Relaxed structures from a DFT study of these cases:
- (cyclopentadienyl)trimethoxohafnium adsorbed on amorphous MoO3 with 4.1 OH per nm² (a model of molybdenum's native oxide)
- the reaction O-H* + HfCp(OMe)3 → O-Hf(C5H5)(OMe)2* + MeOH (HfCp(OMe)3 = (cyclopentadienyl)trimethoxohafnium) on amorphous MoO3 with 4.1 OH per nm² (a model of molybdenum's native oxide)
- the reaction O-H* + HfCp(OMe)3 → O-Hf(OMe)3* + CpH (HfCp(OMe)3 = (cyclopentadienyl)trimethoxohafnium) on amorphous MoO3 with 4.1 OH per nm² (a model of molybdenum's native oxide)

They can include metastable forms and reference structures, such as a clean host or a free molecule. Learned potentials proposed many of the starting structures, and made any amorphous part.

A slab (C8H20HfMo24O78), relaxed in r2SCAN+rVV10 with the first 43 atoms held:
131
Lattice="13 0 0 -6.5 11.2583 0 0 0 35" pbc="T T F"
O -2.15 4.494 6
O -0.95 9.185 7.228
O 8.567 1.091 7.396
Mo -2.117 4.834 7.626
O -1.539 6.527 7.747
O 6.435 5.624 7.984
O 9.152 5.327 8.115
O -0.499 4.086 8.322
O 10.257 3.019 8.43
O 5.812 8.746 8.506
O 2.169 2.164 8.592
O 3.189 4.625 8.637
Mo -1.074 8.255 8.609
O 0.763 7.199 8.722
Mo 8.962 1.84 8.828
O 2.924 8.847 8.979
O 7.749 3.328 9.081
Mo 7.602 5.463 9.164
O -2.623 8.65 9.317
O 4.824 2.537 9.488
Mo 2.947 3.269 9.6
O 0.022 9.267 9.84
O 9.829 0.616 9.915
O -0.38 1.605 9.936
O 7.693 7.056 9.885
Mo 1.635 8.255 9.87
Mo -0.29 3.282 9.985
O -5.095 9.765 10.029
O 7.378 1.193 10.089
Mo 6.277 8.704 10.109
O -2.503 11.09 10.23
Mo 6.331 2.698 10.397
O 1.331 3.843 10.587
O 6.424 4.612 10.554
O -1.199 6.78 10.633
O 5.244 7.024 10.683
O 5.21 9.742 10.908
Mo -3.538 9.984 10.949
O 9.081 5.018 10.977
O -1.529 3.874 11.064
O 2.178 7.141 11.236
O 3.85 4.557 11.278
O 2.118 9.838 11.312
O 3.029 2.051 11.45
Mo 9.032 0.249 11.62
O 9.082 2.442 11.676
Mo 4.91 5.762 11.893
O -2.721 8.576 11.963
O 5.971 2.443 12.055
Mo 9.675 4.03 12.263
Mo -1.524 7.215 12.261
O -4.083 10.9 12.35
O 7.118 8.278 12.393
O 10.326 0.192 12.669
O 7.543 0.508 12.838
O 0.134 7.723 12.795
O -2.126 5.707 12.923
O 0.856 2.062 13.039
Mo 2.761 1.7 13.137
O 6.124 5.156 13.105
O 3.908 6.679 13.074
Mo 1.951 7.072 13.214
O 11.065 3.021 13.485
O 4.568 0.729 13.582
O 8.586 4.375 13.576
O 3.353 3.089 13.871
O 1.492 5.588 13.855
Mo 6.291 1.165 13.972
Mo 7.074 8.371 14.128
Mo -0.545 2.234 14.241
O -2.02 7.971 14.43
O 2.198 8.207 14.476
O 6.6 2.839 14.606
O 5.652 9.243 14.696
O -4.53 9.178 14.785
H -2.27 10.746 14.836
O 11.946 0.706 14.924
O 2.156 0.772 14.896
Mo 6.835 4.733 14.904
O 7.217 6.712 14.882
H 2.85 9.501 15.073
O 6.579 0.229 15.333
O 3.324 10.315 15.424
O -0.091 3.238 15.545
O -2.456 10.415 15.74
H -1.265 4.406 15.787
O 5.416 4.897 15.77
O -2.019 5.032 15.934
Mo -2.471 8.417 16.037
H 8.508 6.936 16.127
O 8.106 4.584 16.172
Mo 4.899 10.406 16.325
Mo -4.364 11.081 16.428
O -3.626 6.946 16.588
O -6.104 10.686 16.645
O -1.108 8.124 16.95
Mo 9.788 4.74 17.312
O 4.888 9.03 17.28
H 10.679 1.383 17.426
O -3.742 9.427 17.382
O 10.951 0.448 17.545
O 2.464 0.961 17.611
O 9.979 3.07 17.552
H 6.615 6.288 17.788
H 6.488 4.538 18.103
H -4.265 8.931 18.118
C 6.892 5.48 18.47
O 8.3 5.394 18.624
O -2.337 5.475 18.676
O 8.1 8.143 19.245
H 6.835 9.768 19.203
H -1.391 9.929 19.227
H 6.454 5.7 19.448
H -0.183 8.64 19.376
H 6.06 8.231 19.6
O -2.128 8.078 19.688
C 6.966 8.827 19.743
C -1.116 9.03 19.788
Hf -3.522 6.798 19.852
H 7.083 9.055 20.806
H -0.956 9.307 20.837
H 8.043 4.287 21.212
H -2.311 4.48 21.589
C 8.568 5.16 21.569
C -3.034 5.263 21.761
H 6.945 6.667 21.789
C 7.993 6.415 21.858
C -2.748 6.58 22.194
C -3.965 7.297 22.243
H -1.768 6.98 22.402
H -4.076 8.338 22.511

A slab (C8H20HfMo24O78), relaxed in r2SCAN+rVV10 with the first 43 atoms held:
131
Lattice="13 0 0 -6.5 11.2583 0 0 0 35" pbc="T T F"
O -2.15 4.494 6
O -0.95 9.185 7.228
O 8.567 1.091 7.396
Mo -2.117 4.834 7.626
O -1.539 6.527 7.747
O 6.435 5.624 7.984
O 9.152 5.327 8.115
O -0.499 4.086 8.322
O 10.257 3.019 8.43
O 5.812 8.746 8.506
O 2.169 2.164 8.592
O 3.189 4.625 8.637
Mo -1.074 8.255 8.609
O 0.763 7.199 8.722
Mo 8.962 1.84 8.828
O 2.924 8.847 8.979
O 7.749 3.328 9.081
Mo 7.602 5.463 9.164
O -2.623 8.65 9.317
O 4.824 2.537 9.488
Mo 2.947 3.269 9.6
O 0.022 9.267 9.84
O 9.829 0.616 9.915
O -0.38 1.605 9.936
O 7.693 7.056 9.885
Mo 1.635 8.255 9.87
Mo -0.29 3.282 9.985
O -5.095 9.765 10.029
O 7.378 1.193 10.089
Mo 6.277 8.704 10.109
O -2.503 11.09 10.23
Mo 6.331 2.698 10.397
O 1.331 3.843 10.587
O 6.424 4.612 10.554
O -1.199 6.78 10.633
O 5.244 7.024 10.683
O 5.21 9.742 10.908
Mo -3.538 9.984 10.949
O 9.081 5.018 10.977
O -1.529 3.874 11.064
O 2.178 7.141 11.236
O 3.85 4.557 11.278
O 2.118 9.838 11.312
O 2.995 2.064 11.466
Mo 9.027 0.252 11.622
O 9.074 2.446 11.71
Mo 4.914 5.755 11.885
O -2.702 8.601 11.984
O 6.002 2.454 12.061
Mo 9.658 4.039 12.292
Mo -1.494 7.249 12.255
O 7.13 8.23 12.327
O -4.122 10.901 12.334
O 10.326 0.192 12.664
O 0.197 7.726 12.734
O 7.548 0.497 12.887
O -2.171 5.794 12.953
Mo 2.73 1.678 13.144
O 6.094 5.075 13.1
O 3.924 6.67 13.074
O 0.852 2.047 13.155
Mo 1.959 7.046 13.212
O 4.581 0.731 13.414
O 11.124 3.156 13.461
O 8.575 4.372 13.618
O 1.491 5.55 13.821
Mo 6.225 1.128 13.944
O 3.354 3.035 13.916
Mo 7.132 8.335 14.06
Mo -0.559 2.338 14.333
O -1.676 8.08 14.418
O 2.204 8.146 14.509
O 6.5 2.798 14.649
O -4.38 9.047 14.647
O 5.754 9.256 14.644
O 7.177 6.663 14.803
O 2.35 0.64 14.941
O 11.983 0.755 14.922
Mo 6.694 4.685 14.919
H 2.912 9.42 15.033
O 6.357 0.142 15.329
O 3.393 10.247 15.346
H 8.661 6.556 15.406
O 0.04 3.284 15.61
O 5.26 4.957 15.715
H -1.549 10.607 15.763
O -3.461 6.559 15.859
Mo -2.443 8.12 15.957
O 10.237 2.933 16.148
O -2.337 10.121 16.106
O 7.891 4.553 16.301
Mo 4.946 10.416 16.269
Mo -4.268 10.886 16.404
H 2.085 6.038 16.61
O -6.032 10.618 16.571
H -0.845 4.342 16.736
H 10.721 1.41 16.97
O -1.28 7.579 17.075
Mo 9.609 4.169 17.201
O -3.967 8.951 17.232
O -1.519 4.813 17.264
O 4.935 9.1 17.305
O 10.964 0.54 17.379
H -4.766 8.438 17.402
C 1.949 6.375 17.644
O 2.601 0.653 17.67
H 1.971 7.473 17.651
O 0.749 5.886 18.158
H 2.796 6.007 18.234
O 9.135 3.246 18.516
O -3.225 5.837 18.465
H 7.731 5.784 18.839
Hf -0.996 6.128 18.948
H -0.204 9.244 18.866
H 0.282 3.229 19.013
H -1.337 2.56 19.339
C 8.678 5.982 19.355
C -0.52 8.555 19.634
H -2.736 8.731 19.565
C -0.542 3.203 19.737
H 8.653 7.006 19.737
O -1.032 4.49 20.01
C -1.859 8.273 19.999
H 8.767 5.284 20.192
C 0.327 7.75 20.426
H 1.403 7.706 20.358
H -0.174 2.745 20.661
C -1.832 7.304 21.03
C -0.48 6.985 21.292
H -2.685 6.873 21.532
H -0.134 6.242 21.993

A slab (C8H20HfMo24O78), relaxed in r2SCAN+rVV10 with the first 43 atoms held:
131
Lattice="13 0 0 -6.5 11.2583 0 0 0 35" pbc="T T F"
O -2.15 4.494 6
O -0.95 9.185 7.228
O 8.567 1.091 7.396
Mo -2.117 4.834 7.626
O -1.539 6.527 7.747
O 6.435 5.624 7.984
O 9.152 5.327 8.115
O -0.499 4.086 8.322
O 10.257 3.019 8.43
O 5.812 8.746 8.506
O 2.169 2.164 8.592
O 3.189 4.625 8.637
Mo -1.074 8.255 8.609
O 0.763 7.199 8.722
Mo 8.962 1.84 8.828
O 2.924 8.847 8.979
O 7.749 3.328 9.081
Mo 7.602 5.463 9.164
O -2.623 8.65 9.317
O 4.824 2.537 9.488
Mo 2.947 3.269 9.6
O 0.022 9.267 9.84
O 9.829 0.616 9.915
O -0.38 1.605 9.936
O 7.693 7.056 9.885
Mo 1.635 8.255 9.87
Mo -0.29 3.282 9.985
O -5.095 9.765 10.029
O 7.378 1.193 10.089
Mo 6.277 8.704 10.109
O -2.503 11.09 10.23
Mo 6.331 2.698 10.397
O 1.331 3.843 10.587
O 6.424 4.612 10.554
O -1.199 6.78 10.633
O 5.244 7.024 10.683
O 5.21 9.742 10.908
Mo -3.538 9.984 10.949
O 9.081 5.018 10.977
O -1.529 3.874 11.064
O 2.178 7.141 11.236
O 3.85 4.557 11.278
O 2.118 9.838 11.312
O 2.97 2.055 11.428
Mo 9.048 0.247 11.62
O 9.116 2.445 11.681
Mo 4.896 5.769 11.895
O -2.7 8.581 11.999
O 6.008 2.467 12.064
Mo 9.674 4.042 12.276
Mo -1.5 7.223 12.262
O -4.112 10.888 12.336
O 7.14 8.298 12.392
O 10.341 0.175 12.674
O 0.163 7.778 12.745
O 7.585 0.544 12.848
O -2.122 5.713 12.924
Mo 2.743 1.707 13.119
O 6.099 5.13 13.084
O 3.911 6.712 13.086
O 0.816 1.908 13.171
Mo 1.989 7.208 13.223
O 4.553 0.821 13.396
O 11.061 3.025 13.56
O 8.582 4.356 13.601
O 3.243 3.135 13.847
Mo 6.239 1.156 13.897
O 1.516 5.805 14.019
Mo 7.163 8.332 14.128
Mo -0.619 2.128 14.325
O 2.273 8.472 14.359
O -1.811 7.842 14.5
O 6.545 2.75 14.664
O -4.366 9.053 14.741
O 5.801 9.271 14.802
O 2.433 0.689 14.915
Mo 6.729 4.709 14.902
O 7.229 6.658 14.86
O 11.823 0.596 14.961
O 6.367 0.037 15.196
H 2.841 9.459 15.39
O -0.096 3.023 15.687
O 5.289 4.903 15.704
H -1.377 10.599 15.679
H 8.509 6.742 15.827
O -2.223 10.159 16.008
Mo -2.419 8.177 16.077
O 3.263 10.05 16.097
H -1.035 4.335 16.153
O 8.006 4.494 16.296
O -1.716 5.028 16.333
O -3.662 6.739 16.368
Mo -4.045 11.042 16.437
Mo 5.327 10.266 16.484
O -5.819 10.866 16.728
H 8.74 1.252 16.915
O -1.204 7.745 17.14
Mo 9.676 4.608 17.159
C 2.431 10.262 17.245
C 8.329 0.364 17.378
O -3.818 9.194 17.372
O 9.946 2.902 17.478
O 5.424 8.963 17.524
O 2.993 0.887 17.582
H 1.415 8.245 17.599
H -4.616 8.722 17.636
C 1.327 9.322 17.609
O 11.376 0.565 17.675
H 12.123 1.183 17.655
C 7.146 0.22 18.015
H 3.096 10.142 18.124
C 0.351 10.063 18.177
H 6.49 1.021 18.329
O 9.558 5.3 18.688
H -0.52 9.673 18.682
H 7.038 3.648 19.131
Hf 10.027 1.514 19.209
H -0.563 4.27 19.6
O 11.57 2.427 19.891
O 8.547 2.492 19.921
C 7.417 3.289 20.096
O 3.436 11.091 20.143
H 3.464 9.043 20.312
C -0.912 3.622 20.411
H 6.621 2.723 20.59
H 7.657 4.163 20.707
C 3.286 9.942 20.915
H -1.674 4.165 20.977
H -0.066 3.404 21.069
H 2.274 9.881 21.33
H 4.002 9.94 21.743

A slab (C8H20HfMo24O78), relaxed in r2SCAN+rVV10 with the first 43 atoms held:
131
Lattice="13 0 0 -6.5 11.2583 0 0 0 35" pbc="T T F"
O -2.15 4.494 6
O -0.95 9.185 7.228
O 8.567 1.091 7.396
Mo -2.117 4.834 7.626
O -1.539 6.527 7.747
O 6.435 5.624 7.984
O 9.152 5.327 8.115
O -0.499 4.086 8.322
O 10.257 3.019 8.43
O 5.812 8.746 8.506
O 2.169 2.164 8.592
O 3.189 4.625 8.637
Mo -1.074 8.255 8.609
O 0.763 7.199 8.722
Mo 8.962 1.84 8.828
O 2.924 8.847 8.979
O 7.749 3.328 9.081
Mo 7.602 5.463 9.164
O -2.623 8.65 9.317
O 4.824 2.537 9.488
Mo 2.947 3.269 9.6
O 0.022 9.267 9.84
O 9.829 0.616 9.915
O -0.38 1.605 9.936
O 7.693 7.056 9.885
Mo 1.635 8.255 9.87
Mo -0.29 3.282 9.985
O -5.095 9.765 10.029
O 7.378 1.193 10.089
Mo 6.277 8.704 10.109
O -2.503 11.09 10.23
Mo 6.331 2.698 10.397
O 1.331 3.843 10.587
O 6.424 4.612 10.554
O -1.199 6.78 10.633
O 5.244 7.024 10.683
O 5.21 9.742 10.908
Mo -3.538 9.984 10.949
O 9.081 5.018 10.977
O -1.529 3.874 11.064
O 2.178 7.141 11.236
O 3.85 4.557 11.278
O 2.118 9.838 11.312
O 3.028 2.05 11.461
Mo 9.043 0.246 11.625
O 9.1 2.447 11.718
Mo 4.91 5.763 11.887
O -2.728 8.574 11.973
O 5.987 2.458 12.058
Mo 9.682 4.047 12.278
Mo -1.512 7.234 12.264
O -4.094 10.896 12.338
O 7.018 8.209 12.368
O 10.332 0.175 12.682
O 7.561 0.51 12.838
O 0.158 7.769 12.76
O -2.117 5.731 12.929
O 0.854 2.042 13.047
O 6.131 5.137 13.102
O 3.914 6.674 13.07
Mo 2.778 1.693 13.157
Mo 1.954 7.128 13.2
O 4.606 0.732 13.535
O 11.125 3.108 13.511
O 8.628 4.405 13.621
O 3.352 3.096 13.883
O 1.489 5.677 13.915
Mo 6.307 1.172 13.967
Mo 7.025 8.356 14.101
Mo -0.512 2.268 14.259
O -1.903 7.95 14.449
O 2.255 8.318 14.399
O 6.599 2.852 14.606
O -4.523 9.132 14.619
O 5.658 9.292 14.72
H -2.197 10.627 14.75
O 2.26 0.722 14.859
O 11.937 0.727 14.919
Mo 6.734 4.745 14.91
O 7.106 6.716 14.92
H 2.955 9.514 15.053
O 6.592 0.241 15.332
O 0.074 3.228 15.539
O 3.393 10.254 15.578
O 5.297 4.86 15.739
O -2.381 10.325 15.658
H -0.81 4.62 15.959
H 8.485 6.827 16.09
Mo -2.466 8.335 16.051
O 7.99 4.598 16.232
O -1.526 5.266 16.169
H 2.683 5.373 16.299
Mo 5.013 10.517 16.337
O -3.587 6.734 16.383
Mo -4.247 10.975 16.389
O 10.164 2.897 16.535
H 1.9 6.949 16.55
O -6.048 10.753 16.584
Mo 9.87 4.574 16.814
C 2.529 6.185 17.013
H 10.68 1.506 17.136
O -1.171 8.098 17.08
O -3.841 9.269 17.164
O 3.765 6.73 17.388
O 5.089 9.178 17.445
O 11.021 0.612 17.451
O 2.678 0.8 17.592
H 2.004 5.786 17.889
H 7.747 8.646 17.984
H 4.885 3.995 18.226
H 6.621 3.688 18.453
O 9.854 4.753 18.486
Hf 5.091 7.335 18.615
O 7.253 8.059 18.601
O 6.051 5.645 18.669
C 5.77 4.279 18.806
H -3.911 7.147 18.961
H 2.194 8.23 19.44
C 8.236 7.527 19.518
H 5.593 4.021 19.858
H 4.074 10.072 19.944
C 3.118 8.065 19.974
H 7.772 6.705 20.053
H -4.448 8.315 20.203
C 4.11 9.033 20.234
H 3.051 5.88 20.416
C 3.576 6.822 20.476
C 5.183 8.393 20.908
C 4.848 7.032 21.069
H 6.097 8.867 21.232
H 5.462 6.273 21.528

A slab (C8H20HfMo24O78), relaxed in r2SCAN+rVV10 with the first 43 atoms held:
131
Lattice="13 0 0 -6.5 11.2583 0 0 0 35" pbc="T T F"
O -2.15 4.494 6
O -0.95 9.185 7.228
O 8.567 1.091 7.396
Mo -2.117 4.834 7.626
O -1.539 6.527 7.747
O 6.435 5.624 7.984
O 9.152 5.327 8.115
O -0.499 4.086 8.322
O 10.257 3.019 8.43
O 5.812 8.746 8.506
O 2.169 2.164 8.592
O 3.189 4.625 8.637
Mo -1.074 8.255 8.609
O 0.763 7.199 8.722
Mo 8.962 1.84 8.828
O 2.924 8.847 8.979
O 7.749 3.328 9.081
Mo 7.602 5.463 9.164
O -2.623 8.65 9.317
O 4.824 2.537 9.488
Mo 2.947 3.269 9.6
O 0.022 9.267 9.84
O 9.829 0.616 9.915
O -0.38 1.605 9.936
O 7.693 7.056 9.885
Mo 1.635 8.255 9.87
Mo -0.29 3.282 9.985
O -5.095 9.765 10.029
O 7.378 1.193 10.089
Mo 6.277 8.704 10.109
O -2.503 11.09 10.23
Mo 6.331 2.698 10.397
O 1.331 3.843 10.587
O 6.424 4.612 10.554
O -1.199 6.78 10.633
O 5.244 7.024 10.683
O 5.21 9.742 10.908
Mo -3.538 9.984 10.949
O 9.081 5.018 10.977
O -1.529 3.874 11.064
O 2.178 7.141 11.236
O 3.85 4.557 11.278
O 2.118 9.838 11.312
O 3.02 2.054 11.438
Mo 9.047 0.244 11.619
O 9.114 2.451 11.681
Mo 4.902 5.763 11.899
O -2.724 8.572 11.969
O 5.966 2.442 12.055
Mo 9.681 4.042 12.272
Mo -1.504 7.226 12.259
O -4.098 10.895 12.346
O 7.073 8.304 12.445
O 10.329 0.176 12.689
O 7.568 0.55 12.791
O 0.154 7.766 12.751
O -2.111 5.718 12.936
Mo 2.793 1.718 13.13
O 0.868 2.035 13.121
O 6.073 5.115 13.127
O 3.908 6.709 13.082
Mo 1.992 7.193 13.224
O 11.076 3.012 13.54
O 4.528 0.738 13.562
O 8.592 4.37 13.595
O 3.345 3.132 13.846
Mo 6.283 1.149 13.927
O 1.508 5.786 14.009
Mo 7.041 8.361 14.171
Mo -0.569 2.15 14.281
O -1.897 7.978 14.407
O 2.239 8.459 14.362
O 6.584 2.76 14.66
O -4.538 9.132 14.842
O 5.547 9.147 14.81
O 11.947 0.563 14.85
O 2.259 0.783 14.945
Mo 6.775 4.702 14.915
O 7.192 6.691 14.868
H -2.156 10.677 14.875
O 6.557 0.068 15.188
H 2.746 9.597 15.324
O -0.136 3.008 15.7
H 8.513 6.823 15.812
O -2.369 10.334 15.768
O 5.438 4.856 15.887
Mo -2.46 8.316 16
O 3.143 10.272 15.956
H -1.012 4.465 16.141
O 8.135 4.514 16.271
O -1.672 5.174 16.312
O -3.649 6.861 16.336
Mo 5.22 10.313 16.432
Mo -4.175 11.11 16.453
O -5.921 10.758 16.778
H 8.724 1.522 16.902
O -1.195 7.949 17.024
C 2.327 10.508 17.119
H 11.83 1.456 17.15
Mo 9.74 4.725 17.183
C 8.278 0.625 17.308
H 1.266 8.516 17.446
O -3.684 9.343 17.418
O 11.279 0.72 17.465
C 1.212 9.593 17.496
O 2.789 0.94 17.638
O 10.144 3.068 17.612
O 5.08 9.142 17.608
H -4.381 8.851 17.865
C 7.122 0.496 17.998
H 2.993 10.361 17.993
C 0.283 10.347 18.123
H 6.517 1.308 18.38
H -0.583 9.968 18.647
O 9.533 5.5 18.665
Hf 10.205 1.578 19.233
H 7.225 3.741 19.432
O -1.209 2.298 20
H 3.38 9.008 19.976
O 3.54 11.056 19.955
O 8.773 2.538 20.058
H 0.402 3.557 20.088
C 7.667 3.332 20.349
C 3.303 9.87 20.648
C -0.42 3.203 20.716
H 6.902 2.747 20.87
H -1.011 4.066 21.039
H 7.957 4.175 20.983
H 2.3 9.874 21.089
H 4.037 9.742 21.45
H 0.005 2.717 21.599

A slab (C8H20HfMo24O78), relaxed in r2SCAN+rVV10 with the first 43 atoms held:
131
Lattice="13 0 0 -6.5 11.2583 0 0 0 35" pbc="T T F"
O -2.15 4.494 6
O -0.95 9.185 7.228
O 8.567 1.091 7.396
Mo -2.117 4.834 7.626
O -1.539 6.527 7.747
O 6.435 5.624 7.984
O 9.152 5.327 8.115
O -0.499 4.086 8.322
O 10.257 3.019 8.43
O 5.812 8.746 8.506
O 2.169 2.164 8.592
O 3.189 4.625 8.637
Mo -1.074 8.255 8.609
O 0.763 7.199 8.722
Mo 8.962 1.84 8.828
O 2.924 8.847 8.979
O 7.749 3.328 9.081
Mo 7.602 5.463 9.164
O -2.623 8.65 9.317
O 4.824 2.537 9.488
Mo 2.947 3.269 9.6
O 0.022 9.267 9.84
O 9.829 0.616 9.915
O -0.38 1.605 9.936
O 7.693 7.056 9.885
Mo 1.635 8.255 9.87
Mo -0.29 3.282 9.985
O -5.095 9.765 10.029
O 7.378 1.193 10.089
Mo 6.277 8.704 10.109
O -2.503 11.09 10.23
Mo 6.331 2.698 10.397
O 1.331 3.843 10.587
O 6.424 4.612 10.554
O -1.199 6.78 10.633
O 5.244 7.024 10.683
O 5.21 9.742 10.908
Mo -3.538 9.984 10.949
O 9.081 5.018 10.977
O -1.529 3.874 11.064
O 2.178 7.141 11.236
O 3.85 4.557 11.278
O 2.118 9.838 11.312
O 3.038 2.044 11.446
Mo 9.024 0.252 11.624
O 9.088 2.446 11.686
Mo 4.906 5.765 11.885
O -2.706 8.591 11.98
O 5.97 2.445 12.056
Mo 9.681 4.033 12.268
Mo -1.508 7.23 12.259
O 7.14 8.297 12.344
O -4.084 10.901 12.349
O 10.324 0.195 12.666
O 0.159 7.732 12.774
O 7.545 0.531 12.856
O -2.138 5.743 12.937
O 0.87 2.037 13.042
Mo 2.771 1.694 13.132
O 6.145 5.147 13.07
O 3.913 6.668 13.079
Mo 1.95 7.057 13.217
O 11.106 3.085 13.502
O 4.567 0.714 13.598
O 8.612 4.372 13.601
O 1.482 5.568 13.842
O 3.364 3.091 13.852
Mo 6.278 1.175 13.99
Mo 7.104 8.389 14.081
Mo -0.518 2.256 14.256
O -1.885 7.987 14.459
O 2.194 8.172 14.494
O 6.523 2.867 14.63
O -4.488 9.183 14.737
O 5.67 9.234 14.66
O 7.253 6.725 14.804
O 11.977 0.716 14.909
O 2.198 0.784 14.94
Mo 6.769 4.75 14.873
H -2.211 10.689 14.963
H 2.843 9.495 15.063
O 6.572 0.232 15.342
O 3.319 10.318 15.379
O 0.046 3.222 15.541
O 5.366 5.056 15.708
O -2.442 10.342 15.847
H -0.845 4.621 15.947
H 8.54 6.827 15.925
O -1.572 5.256 16.147
Mo -2.443 8.324 16.056
O 8.032 4.619 16.182
H 2.598 3.177 16.266
Mo 4.895 10.392 16.29
O -3.599 6.804 16.406
Mo -4.361 11.028 16.418
O 10.201 2.868 16.635
O -6.091 10.626 16.612
H 2.935 4.819 16.835
Mo 9.86 4.536 16.853
H 8.348 0.925 17.092
C 2.952 3.76 17.118
O -1.149 8.062 17.069
H 10.726 1.395 17.169
O 4.858 9.04 17.273
O -3.828 9.258 17.371
O 10.983 0.475 17.46
O 4.246 3.365 17.473
O 2.469 0.819 17.677
H -4.528 8.72 17.759
O 7.078 2.314 17.908
H 2.253 3.607 17.949
C 7.873 1.171 18.047
H 6.564 7.18 18.015
H 7.275 0.303 18.346
O 9.832 4.794 18.512
O 6.411 5.222 18.589
Hf 5.711 3.43 18.728
H 8.661 1.328 18.793
C 6.81 6.522 18.862
H 7.891 6.562 19.049
H 6.293 6.926 19.741
H 3.102 2.202 19.972
H 5.254 0.617 20.083
C 5.207 1.645 20.412
C 4.068 2.479 20.364
C 6.283 2.4 20.947
C 4.44 3.755 20.851
H 3.796 4.619 20.924
H 7.293 2.049 21.095
C 5.808 3.701 21.22
H 6.392 4.52 21.612

A slab (C7H16HfMo24O77), relaxed in r2SCAN+rVV10 with the first 43 atoms held:
125
Lattice="13 0 0 -6.5 11.2583 0 0 0 35" pbc="T T F"
O -2.151 4.494 6
O -0.95 9.185 7.228
O 8.567 1.091 7.396
Mo -2.117 4.834 7.626
O -1.539 6.527 7.747
O 6.435 5.624 7.984
O 9.152 5.327 8.115
O -0.499 4.087 8.322
O 10.257 3.019 8.429
O 5.813 8.746 8.506
O 2.169 2.164 8.592
O 3.189 4.625 8.637
Mo -1.074 8.255 8.609
O 0.763 7.199 8.722
Mo 8.963 1.84 8.828
O 2.924 8.847 8.979
O 7.749 3.328 9.081
Mo 7.602 5.463 9.164
O -2.623 8.65 9.317
O 4.824 2.537 9.488
Mo 2.947 3.269 9.6
O 0.022 9.267 9.84
O 9.829 0.616 9.915
O -0.38 1.605 9.936
O 7.693 7.056 9.885
Mo 1.635 8.255 9.87
Mo -0.291 3.282 9.985
O -5.095 9.765 10.029
O 7.378 1.193 10.089
Mo 6.277 8.704 10.109
O -2.503 11.09 10.23
Mo 6.331 2.698 10.397
O 1.331 3.843 10.587
O 6.424 4.612 10.554
O -1.199 6.78 10.633
O 5.244 7.024 10.683
O 5.21 9.742 10.908
Mo -3.538 9.984 10.949
O 9.081 5.018 10.977
O -1.529 3.874 11.064
O 2.178 7.141 11.236
O 3.85 4.557 11.278
O 2.118 9.838 11.312
O 3.048 2.054 11.447
Mo 9.028 0.25 11.619
O 9.08 2.45 11.698
Mo 4.908 5.76 11.882
O -2.702 8.596 11.98
O 5.975 2.443 12.057
Mo 9.67 4.039 12.279
Mo -1.509 7.23 12.259
O 7.171 8.277 12.317
O -4.083 10.912 12.344
O 10.332 0.197 12.653
O 7.544 0.515 12.848
O 0.158 7.721 12.781
O -2.143 5.746 12.941
O 0.889 2.125 13.038
Mo 2.774 1.707 13.134
O 6.122 5.111 13.091
O 3.915 6.656 13.075
Mo 1.942 7.02 13.214
O 11.086 3.086 13.518
O 4.582 0.707 13.607
O 8.602 4.383 13.613
O 1.471 5.512 13.793
O 3.406 3.079 13.869
Mo 6.295 1.161 13.989
Mo 7.097 8.383 14.055
Mo -0.516 2.272 14.245
O -1.886 8.013 14.449
O 2.183 8.093 14.523
O 6.567 2.854 14.635
O 5.682 9.249 14.567
O 12.005 0.699 14.816
O 7.169 6.709 14.807
O -4.489 9.146 14.764
O 2.167 0.775 14.882
Mo 6.723 4.743 14.893
H -2.234 10.738 14.945
H 2.886 9.485 15.006
O 6.598 0.224 15.344
O 3.295 10.341 15.292
O -0.037 3.199 15.598
O 5.3 4.947 15.729
H 8.487 6.848 15.809
O -2.46 10.386 15.831
H -0.966 4.481 16.041
Mo -2.511 8.377 16.013
O 7.974 4.671 16.234
O -1.659 5.167 16.242
O -3.673 6.855 16.331
Mo 4.848 10.473 16.265
Mo -4.39 11.086 16.408
O -6.118 10.728 16.617
H 0.903 9.386 16.902
Mo 9.74 4.703 17.029
O -1.277 8.045 17.085
H 5.529 2.538 17.2
O 9.915 2.982 17.182
O 4.858 9.063 17.187
O 10.847 0.489 17.358
O -3.867 9.335 17.376
O 2.483 0.935 17.606
O 7.466 2.214 17.818
H -4.584 8.818 17.759
H 2.311 8.824 17.827
C 1.438 9.485 17.849
H 5.852 0.918 17.858
C 6.09 1.984 17.962
O 1.828 10.811 18.038
Hf 9.087 1.261 18.362
O 9.682 5.269 18.609
H 0.773 9.162 18.656
H 5.736 2.327 18.942
H 11.081 3.279 19.902
H 11.716 0.678 20.11
C 10.408 2.481 20.176
C 10.744 1.109 20.297
H 8.473 3.545 20.431
C 9.034 2.624 20.465
C 9.578 0.402 20.652
C 8.511 1.337 20.744
H 2.997 10.593 20.789
H 7.485 1.105 20.987
